Relaxed surfaces of TeCsSbHf (R3m)

Miller indices refer to the conventional cell with roughly a = 4.2 Å, c = 27.3 Å. A slab's termination, or an adsorbate's site, needn't be the most stable one. Unless it was free, the lattice is the bulk crystal's, which may come from another functional.

A (10-14) slab (5 Cs, 5 Hf, 5 Sb and 5 Te atoms), relaxed in r2SCAN+rVV10 with the first 4 atoms held:
20
Lattice="4.2167 0 0 0 10.1806 0 0 0 29.7855" pbc="T T F"
Sb 0 6.139 14.604
Cs 2.108 3.085 14.881
Hf 2.108 8.068 14.94
Te 0 10.169 15.181
Cs 2.108 9.868 7.769
Sb 0 2.872 8.041
Hf 2.108 4.597 8.791
Te 0 6.756 8.789
Cs 0 1.345 11.478
Sb 2.108 4.437 11.569
Hf 0 6.405 11.72
Te 2.108 8.485 12.001
Sb 2.108 7.865 17.889
Cs 0 4.881 18.139
Hf 0 9.748 18.097
Te 2.108 1.743 18.176
Hf 2.108 1.581 20.911
Sb 0 9.814 21.041
Te 0 3.463 21.675
Cs 2.108 6.778 21.71

A (0001) slab (4 Cs, 4 Hf, 4 Sb and 4 Te atoms), relaxed in r2SCAN+rVV10 with the first 10 atoms held:
16
Lattice="4.2167 0 0 0 7.3035 0 0 0 34.2615" pbc="T T F"
Hf 2.108 1.217 12.539
Hf 0 4.869 12.539
Te 0 0 14.268
Te 2.108 3.652 14.268
Cs 0 2.434 17.131
Cs 2.108 6.086 17.131
Sb 2.108 1.217 19.946
Sb 0 4.869 19.946
Hf 0 0 21.48
Hf 2.108 3.652 21.48
Cs 0 7.292 8.451
Sb 0 2.473 10.987
Sb 2.108 6.047 11.007
Te 0 2.472 23.203
Te 2.108 6.05 23.213
Cs 2.108 1.212 25.76

A (1 0 -1 10) slab (7 Cs, 7 Hf, 7 Sb and 7 Te atoms), relaxed in r2SCAN+rVV10 with the first 12 atoms held:
28
Lattice="4.2167 0 0 0 15.1032 0 0 0 30.5393" pbc="T T F"
Te 0 5.879 12.514
Cs 0 11.497 13.089
Hf 2.108 3.874 13.187
Sb 0 1.985 13.702
Te 2.108 8.822 14.675
Hf 0 6.817 15.348
Cs 2.108 14.44 15.25
Sb 2.108 4.928 15.864
Te 0 11.765 16.837
Cs 0 2.28 17.412
Hf 2.108 9.76 17.51
Sb 0 7.871 18.026
Cs 0 3.365 7.446
Te 0 15.003 8.23
Hf 2.108 13.092 9.167
Sb 0 11.212 9.269
Te 2.108 2.984 10.345
Cs 2.108 8.37 10.597
Hf 0 0.949 11.028
Sb 2.108 14.222 11.705
Te 2.108 14.568 18.816
Hf 0 12.576 19.656
Cs 2.108 5.397 19.758
Sb 2.108 10.719 20.25
Te 0 2.485 21.284
Hf 2.108 0.453 21.372
Sb 0 13.844 22.304
Cs 0 10.346 23.188

A (11-26) slab (7 Cs, 7 Hf, 7 Sb and 7 Te atoms), relaxed in r2SCAN+rVV10 with the first 10 atoms held:
28
Lattice="7.3035 0 0 2.4345 9.8852 0 0 0 29.2134" pbc="T T F"
Hf 7.303 2.913 12.658
Cs 8.521 7.966 12.71
Te 2.434 4.477 13.396
Sb 1.217 0.627 13.911
Hf 3.652 2.014 14.565
Cs 4.869 7.066 14.617
Te 6.086 3.578 15.303
Sb 7.303 9.612 15.818
Hf 7.303 1.114 16.472
Cs 8.521 6.167 16.524
Sb 4.933 4.173 8.149
Cs 5.871 0.558 8.255
Te 1.998 6.569 9.345
Hf 7.267 4.741 9.443
Sb 1.27 2.413 10.098
Cs 4.91 8.768 10.349
Hf 3.687 3.94 10.663
Te 5.984 5.436 11.786
Sb 4.823 1.583 11.914
Te 2.474 2.598 17.329
Sb 3.755 8.677 17.526
Hf 3.743 0.032 18.512
Cs 4.772 5.38 18.838
Te 5.993 1.889 19.112
Hf 2.447 9.435 19.8
Sb 7.59 7.738 19.859
Cs 1.331 3.882 20.901
Te 2.265 0.289 21.158

A (12-38) slab (9 Cs, 9 Hf, 9 Sb and 9 Te atoms), relaxed in r2SCAN+rVV10 with the first 12 atoms held:
36
Lattice="10.1806 0 0 -3.493 10.5953 0 0 0 28.6836" pbc="T T F"
Te 3.183 7.762 12.836
Hf 2.829 2.611 13.028
Cs 8.026 2.646 13.075
Sb -0.847 8.111 13.295
Te 4.93 0.786 14.112
Hf 1.082 6.23 14.305
Cs 6.279 6.265 14.351
Sb 0.899 1.136 14.572
Te 3.183 4.406 15.388
Hf -0.664 9.85 15.581
Cs 4.533 9.885 15.627
Sb -0.847 4.755 15.848
Sb 3.766 4.64 8.264
Cs 0.413 2.882 8.364
Sb 1.079 7.805 9.444
Hf 4.638 2.54 9.815
Te 6.734 0.77 10.049
Cs 8.038 6.101 10.087
Hf 2.734 5.899 10.605
Sb 2.634 0.889 10.705
Cs 6.263 9.686 11.523
Hf 1.147 9.516 11.615
Te 4.95 4.285 11.908
Sb 0.797 4.448 12.034
Te 1.575 8.115 16.682
Hf 0.964 2.826 17
Cs 6.354 2.855 17.039
Sb -2.595 8.172 16.954
Te 3.261 1.106 17.947
Hf -0.337 6.62 18.007
Cs 4.411 6.309 18.49
Sb 9.376 1.176 18.688
Hf -2.188 10.01 18.918
Te 1.202 4.693 19.275
Cs 2.38 10.047 20.158
Te -0.897 8.104 20.502

A (10-11) slab (8 Cs, 8 Hf, 8 Sb and 8 Te atoms), relaxed in r2SCAN+rVV10 with the first 14 atoms held:
32
Lattice="8.4333 0 0 -2.1083 9.0232 0 0 0 30.8535" pbc="T T F"
Sb 0 5.941 12.635
Sb 4.217 5.941 12.635
Hf 2.108 7.625 13.634
Hf 6.325 7.625 13.634
Te 2.108 0.48 14.607
Te 6.325 0.48 14.607
Cs 0 3.48 15.427
Cs 4.217 3.48 15.427
Sb 2.108 6.434 16.253
Sb 6.325 6.434 16.253
Hf 0 8.118 17.252
Hf 4.217 8.118 17.252
Te 0 0.972 18.225
Te 4.217 0.972 18.225
Cs 4.543 6.844 5.9
Sb 2.1 6.92 8.492
Sb 6.325 6.083 8.876
Cs 2.131 3.521 10.326
Hf -0.057 7.412 10.251
Hf 4.279 7.441 10.266
Te 0.04 0.295 11.158
Cs 6.311 3.227 11.235
Te 4.175 0.255 11.284
Cs 2.158 4.012 19.283
Cs 6.274 4.008 19.294
Sb -0.001 6.941 20.042
Sb 4.217 6.977 20
Hf 2.115 8.803 20.687
Hf 6.32 8.809 20.686
Te 2.112 1.236 22.069
Te 6.322 1.23 22.082
Cs 0.001 4.201 23.097

A (10-11) slab (12 Cs, 12 Hf, 12 Sb and 12 Te atoms), relaxed in r2SCAN+rVV10 with the first 14 atoms held:
48
Lattice="8.4333 0 0 -2.1083 9.0232 0 0 0 38.0902" pbc="T T F"
Sb 2.108 6.434 16.253
Sb 6.325 6.434 16.253
Hf 0 8.118 17.252
Hf 4.217 8.118 17.252
Te 0 0.972 18.225
Te 4.217 0.972 18.225
Cs 2.108 3.973 19.045
Cs 6.325 3.973 19.045
Sb 0 6.926 19.871
Sb 4.217 6.926 19.871
Hf 2.108 8.61 20.871
Hf 6.325 8.61 20.871
Te 2.108 1.465 21.844
Te 6.325 1.465 21.844
Cs 4.466 8.344 5.971
Sb 2.1 8.094 8.607
Sb 6.343 7.284 8.787
Cs 2.11 4.363 10.078
Hf -0.069 8.353 10.413
Hf 4.298 8.352 10.421
Cs 6.287 4 10.51
Te 0.023 1.09 11.582
Te 4.2 1.028 11.686
Sb 0.01 6.462 12.473
Sb 4.205 6.464 12.482
Hf 6.327 7.949 13.825
Hf 2.104 7.999 13.768
Cs 0.013 3.683 14.815
Cs 4.203 3.654 14.829
Te 2.081 0.683 14.884
Te 6.351 0.686 14.879
Cs -0.001 4.534 22.574
Cs 4.217 4.538 22.583
Sb 2.106 7.417 23.557
Sb 6.327 7.416 23.566
Hf 2.108 0.091 24.431
Hf 6.325 0.077 24.424
Te -0.008 2.114 25.268
Te 4.225 2.129 25.275
Cs 2.049 5.119 26.526
Cs 6.386 5.118 26.54
Sb 0.001 8.122 27.201
Sb 4.217 8.086 27.227
Hf 0.004 0.965 27.763
Hf 4.213 0.973 27.766
Te 2.106 2.393 29.189
Te 6.326 2.379 29.196
Cs 4.217 5.344 30.271

A (1 2 -3 14) slab (10 Cs, 10 Hf, 10 Sb and 10 Te atoms), relaxed in r2SCAN+rVV10 with the first 16 atoms held:
40
Lattice="11.0193 0 0 0 11.1563 0 0 0 29.1129" pbc="T T F"
Sb 8.623 4.781 12.67
Hf 10.405 9.563 12.819
Cs 4.995 3.984 12.891
Te 1.327 3.188 13.084
Sb 7.816 8.766 13.789
Hf 9.599 2.391 13.939
Cs 4.188 7.969 14.01
Te 0.52 7.172 14.204
Sb 7.01 1.594 14.909
Cs 3.381 0.797 15.13
Hf 8.792 6.375 15.059
Te 10.733 0 15.324
Sb 6.203 5.578 16.029
Hf 7.985 10.359 16.179
Cs 2.574 4.781 16.25
Te 9.926 3.984 16.443
Cs 10.089 10.921 7.672
Sb 2.573 0.058 8.755
Cs 7.875 3.422 9.327
Sb 0.385 3.86 9.301
Hf 1.954 8.904 10.151
Sb 10.372 8.026 10.298
Cs 6.853 7.354 10.487
Hf 1.009 1.575 10.737
Te 3.173 6.498 10.683
Sb 9.414 0.766 11.422
Cs 5.802 0.014 11.644
Hf 0.253 5.498 11.584
Te 2.093 10.452 12.406
Sb 5.428 9.417 16.929
Hf 7.052 3.19 17.426
Te 9.353 8.015 17.528
Hf 6.821 7.224 18.352
Sb 4.555 2.136 18.545
Cs 1.63 10.025 18.513
Te 8.557 0.815 18.644
Hf 5.991 11.003 19.093
Te 7.388 4.895 19.754
Cs 10.785 3.613 20.053
Te 5.965 8.73 20.689

A (1 2 -3 14) slab (15 Cs, 15 Hf, 15 Sb and 15 Te atoms), relaxed in r2SCAN+rVV10 with the first 12 atoms held:
60
Lattice="11.0193 0 0 0 11.1563 0 0 0 34.7124" pbc="T T F"
Sb 6.203 5.578 16.029
Hf 7.985 10.359 16.179
Cs 2.574 4.781 16.25
Te 9.926 3.984 16.443
Sb 5.396 9.563 17.149
Hf 7.178 3.188 17.299
Cs 1.767 8.766 17.37
Te 9.119 7.969 17.563
Sb 4.589 2.391 18.269
Hf 6.372 7.172 18.419
Cs 0.961 1.594 18.49
Te 8.313 0.797 18.683
Cs 10.236 10.937 7.728
Sb 2.678 0.053 8.911
Cs 8.011 3.394 9.264
Sb 0.533 3.778 9.303
Hf 1.998 8.945 10.34
Cs 6.891 7.403 10.379
Sb 10.424 8.04 10.361
Te 3.242 6.528 10.722
Hf 1.075 1.547 10.863
Sb 9.443 0.761 11.472
Hf 0.377 5.467 11.529
Cs 5.745 0.02 11.629
Sb 8.737 4.83 12.545
Te 2.082 10.438 12.634
Cs 5.131 4.049 12.793
Hf 10.318 9.537 12.936
Te 1.437 3.217 13.148
Sb 7.735 8.74 13.753
Hf 9.537 2.427 13.941
Cs 4.179 7.857 14.139
Te 0.48 7.1 14.17
Sb 6.993 1.594 14.845
Hf 8.793 6.375 15.04
Te 10.672 0.048 15.329
Cs 3.431 0.916 15.368
Sb 3.798 6.311 19.306
Cs 0.073 5.513 19.54
Hf 5.559 11.155 19.59
Te 7.518 4.758 19.804
Sb 2.978 10.4 20.509
Hf 4.806 3.932 20.643
Cs 10.362 9.671 20.817
Te 6.784 8.767 20.889
Sb 2.147 3.228 21.642
Hf 4.088 7.98 21.571
Te 5.841 1.552 22.086
Cs 9.467 2.599 22.415
Sb 1.477 7.044 22.389
Hf 2.997 0.825 23.036
Te 5.382 5.633 23.067
Hf 2.828 4.895 23.895
Te 4.562 9.574 24.149
Cs 8.674 7.715 24.155
Sb 0.531 10.9 24.178
Hf 2.008 8.605 24.57
Te 3.282 2.559 25.352
Cs 6.567 1.16 25.777
Te 1.95 6.388 26.224

A (01-15) slab (10 Cs, 10 Hf, 10 Sb and 10 Te atoms), relaxed in r2SCAN+rVV10 with the first 18 atoms held:
40
Lattice="8.4333 0 0 -2.1083 10.8157 0 0 0 32.3035" pbc="T T F"
Hf 0 10.601 13.078
Hf 4.217 10.601 13.078
Sb 0 7.964 14.227
Sb 4.217 7.964 14.227
Cs 0 4.267 14.656
Cs 4.217 4.267 14.656
Te 0 0.53 15.057
Te 4.217 0.53 15.057
Hf 2.108 8.546 16.097
Hf 6.325 8.546 16.097
Sb 2.108 5.909 17.246
Sb 6.325 5.909 17.246
Cs 2.108 2.212 17.675
Cs 6.325 2.212 17.675
Te 0 9.291 18.076
Te 4.217 9.291 18.076
Hf 0 6.491 19.115
Hf 4.217 6.491 19.115
Cs -0.015 10.74 7.605
Sb 6.324 1.949 8.342
Cs 4.192 9.143 8.283
Sb 2.117 3.294 8.933
Hf -0.09 2.027 10.304
Hf 4.305 2.005 10.31
Sb 2.07 10.093 11.088
Sb 6.356 10.123 11.078
Cs 2.088 6.372 11.49
Cs 6.377 6.511 11.455
Te 6.323 2.756 12.211
Te 2.109 2.559 12.333
Sb -0.007 3.884 20.305
Sb 4.222 3.838 20.351
Te 2.103 7.512 21.04
Te 6.338 7.513 21.041
Cs 6.485 0.134 21.418
Hf 2.123 4.937 22.011
Hf 6.308 4.937 22.015
Te -0.02 4.621 23.975
Te 4.229 5.032 24.007
Cs 2.3 2.63 25.794

A (10-17) slab (12 Cs, 12 Hf, 12 Sb and 12 Te atoms), relaxed in r2SCAN+rVV10 with the first 20 atoms held:
48
Lattice="8.4333 0 0 -2.1083 12.3507 0 0 0 32.2411" pbc="T T F"
Sb 0 10.573 12.416
Sb 4.217 10.573 12.416
Cs 2.108 7.695 13.477
Cs 6.325 7.695 13.477
Te 0 4.783 14.571
Te 4.217 4.783 14.571
Hf 2.108 2.692 14.883
Hf 6.325 2.692 14.883
Sb 0 0.741 15.06
Sb 4.217 0.741 15.06
Cs 0 10.215 16.121
Cs 4.217 10.215 16.121
Te 2.108 7.303 17.214
Te 6.325 7.303 17.214
Hf 0 5.211 17.526
Hf 4.217 5.211 17.526
Sb 2.108 3.261 17.703
Sb 6.325 3.261 17.703
Cs 0 0.383 18.764
Cs 4.217 0.383 18.764
Cs 2.107 2.191 7.984
Te 2.154 12.021 9.244
Te 6.28 12.022 9.248
Sb 2.096 8.054 9.565
Sb 6.338 8.082 9.558
Hf 4.211 9.93 9.739
Hf 0.006 9.972 9.734
Cs -0.051 5.144 10.578
Cs 4.268 5.156 10.569
Te 2.11 2.288 11.883
Te 6.323 2.271 11.919
Hf -0.005 0.192 12.18
Hf 4.222 0.191 12.184
Te 0 9.746 19.635
Te 4.217 9.736 19.643
Hf 2.104 7.623 20.144
Hf 6.329 7.622 20.147
Sb 4.215 5.727 20.42
Sb 0.001 5.751 20.408
Cs 2.067 2.909 21.533
Cs 6.366 2.919 21.53
Hf 4.214 10.244 22.335
Hf 0.003 10.295 22.319
Te 2.121 12.294 22.606
Te 6.311 12.275 22.614
Sb 2.063 8.433 22.945
Sb 6.371 8.432 22.941
Cs 4.218 5.922 24.263

A (11-29) slab (7 Cs, 7 Hf, 7 Sb and 7 Te atoms), relaxed in r2SCAN+rVV10 with the first 9 atoms held:
28
Lattice="7.3035 0 0 -1.2172 10.9518 0 0 0 28.5917" pbc="T T F"
Hf 2.434 10.74 12.518
Cs 4.869 4.755 13.449
Sb 3.652 8.27 13.354
Te 6.086 1.2 13.517
Hf 6.086 9.523 14.239
Sb 0 7.053 15.075
Cs 1.217 3.537 15.17
Te 1.217 10.934 15.238
Hf 2.434 8.305 15.961
Cs 0.793 9.563 7.768
Sb 1.297 2.063 8.29
Hf 3.619 2.253 9.696
Sb 3.684 10.79 9.849
Te 5.792 3.905 9.94
Cs 4.727 7.404 9.88
Hf 0.017 1.233 10.733
Sb -0.045 9.618 11.484
Cs 1.157 6.064 11.607
Te 2.337 2.445 12.112
Sb 3.756 5.842 16.636
Te 4.92 9.651 16.956
Cs 4.609 2.218 17.593
Hf 6.197 6.918 17.791
Te 1.144 8.755 18.63
Sb 0.285 4.612 18.769
Hf 2.433 6.317 18.988
Te 4.701 6.833 20.436
Cs 5.627 10.368 20.523

A (11-29) slab (10 Cs, 10 Hf, 10 Sb and 10 Te atoms), relaxed in r2SCAN+rVV10 with the first 9 atoms held:
40
Lattice="7.3035 0 0 -1.2172 10.9518 0 0 0 33.7552" pbc="T T F"
Cs 1.217 3.537 15.17
Te 1.217 10.934 15.238
Hf 2.434 8.305 15.961
Sb 3.652 5.835 16.796
Cs 4.869 2.319 16.891
Te 4.869 9.717 16.959
Hf 6.086 7.087 17.682
Sb 0 4.618 18.517
Cs 1.217 1.102 18.613
Cs 0.855 9.53 7.779
Sb 1.354 2.031 8.295
Hf 3.655 2.203 9.744
Cs 4.794 7.37 9.841
Sb 3.715 10.743 9.891
Te 5.821 3.866 9.99
Hf 0.057 1.212 10.714
Cs 1.217 6.013 11.547
Sb -0.015 9.585 11.496
Te 2.369 2.407 12.145
Hf 2.457 10.644 12.602
Sb 3.686 8.22 13.297
Te 6.111 1.184 13.47
Cs 4.928 4.745 13.528
Hf 6.104 9.511 14.208
Sb 0.021 7.055 15.025
Te 1.2 8.518 18.642
Hf 2.437 5.907 19.456
Sb 3.624 3.441 20.263
Te 4.872 7.397 20.368
Cs 3.444 10.794 20.615
Hf 6.054 4.837 21.006
Sb 0.035 2.307 21.765
Te 1.21 6.148 22.125
Hf 2.459 3.409 22.952
Cs -0.514 9.723 23.094
Te 4.734 5.267 23.73
Sb 3.86 1.128 24.034
Hf 6.014 2.845 24.101
Te 0.956 3.327 25.589
Cs 1.976 6.819 25.708
